Relaxed structures: P63/mmc Na3As(0001) on P63/mmc Na3P(0001)

1 cell of Na3As(0001) on 1 of Na3P(0001), with [1-210] along [11-20]; the film is strained by −2.2% and −2.2% in the plane and +0.6% along its normal. The learned potential PET-MAD placed the film on the substrate, for up to three pairs of terminations. DFT then relaxed up to 6 Å on each side of the interface, with the rest of the substrate held and the rest of the film rigid, and the same atoms of each slab alone.

The interface (5 As, 33 Na and 6 P atoms), relaxed in r2SCAN+rVV10:
44
Lattice="4.8991 0 0 -2.4495 4.2427 0 0 0 60.48" pbc="T T F"
Na 2.451 1.418 6.721
P -0.002 2.829 8.139
Na 0.001 0 8.206
Na 2.443 1.411 9.652
Na -0.012 2.828 11.042
Na 0 0 12.516
P 2.45 1.414 12.516
Na 0 2.829 13.987
Na 2.45 1.414 15.412
Na 0 0 16.883
P 0 2.829 16.883
Na 2.45 1.414 18.354
Na 0 2.829 19.779
Na 0 0 21.25
P 2.45 1.414 21.25
Na 0 2.829 22.721
Na 2.45 1.414 24.146
Na 0 0 25.618
P 0 2.829 25.618
Na 2.476 1.407 27.08
Na 0.034 2.823 28.478
P 2.496 1.398 29.945
Na -2.401 4.23 29.952
Na 0.067 2.819 31.402
Na 2.516 1.408 32.838
As 0.079 2.824 34.349
Na -2.371 4.236 34.348
Na 2.547 1.411 35.852
Na 0.097 2.822 37.328
As 2.555 1.407 38.815
Na -2.345 4.236 38.815
Na 0.105 2.821 40.325
Na 2.555 1.407 41.796
As 0.106 2.821 43.307
Na -2.344 4.235 43.307
Na 2.555 1.407 44.817
Na 0.105 2.821 46.289
As 2.555 1.407 47.8
Na -2.345 4.236 47.8
Na 0.101 2.811 49.313
Na 2.557 1.401 50.759
Na -2.341 4.236 52.243
As 0.11 2.818 52.313
Na 2.556 1.409 53.759

The strained slab of P63/mmc Na3As(0001) alone (5 As and 15 Na atoms), relaxed in r2SCAN+rVV10:
20
Lattice="4.8991 0 0 -2.4495 4.2427 0 0 0 34.56" pbc="T T F"
Na 2.539 1.42 6.835
As 0.094 2.828 8.284
Na 0.098 0.001 8.367
Na 2.556 1.409 9.821
Na 0.101 2.827 11.274
As 2.555 1.407 12.781
Na -2.345 4.236 12.781
Na 0.105 2.821 14.291
Na 2.555 1.407 15.762
As 0.106 2.821 17.273
Na -2.344 4.235 17.273
Na 2.555 1.407 18.783
Na 0.105 2.821 20.255
As 2.555 1.407 21.766
Na -2.345 4.236 21.765
Na 0.101 2.811 23.278
Na 2.557 1.401 24.725
Na -2.341 4.236 26.209
As 0.11 2.818 26.278
Na 2.556 1.409 27.724
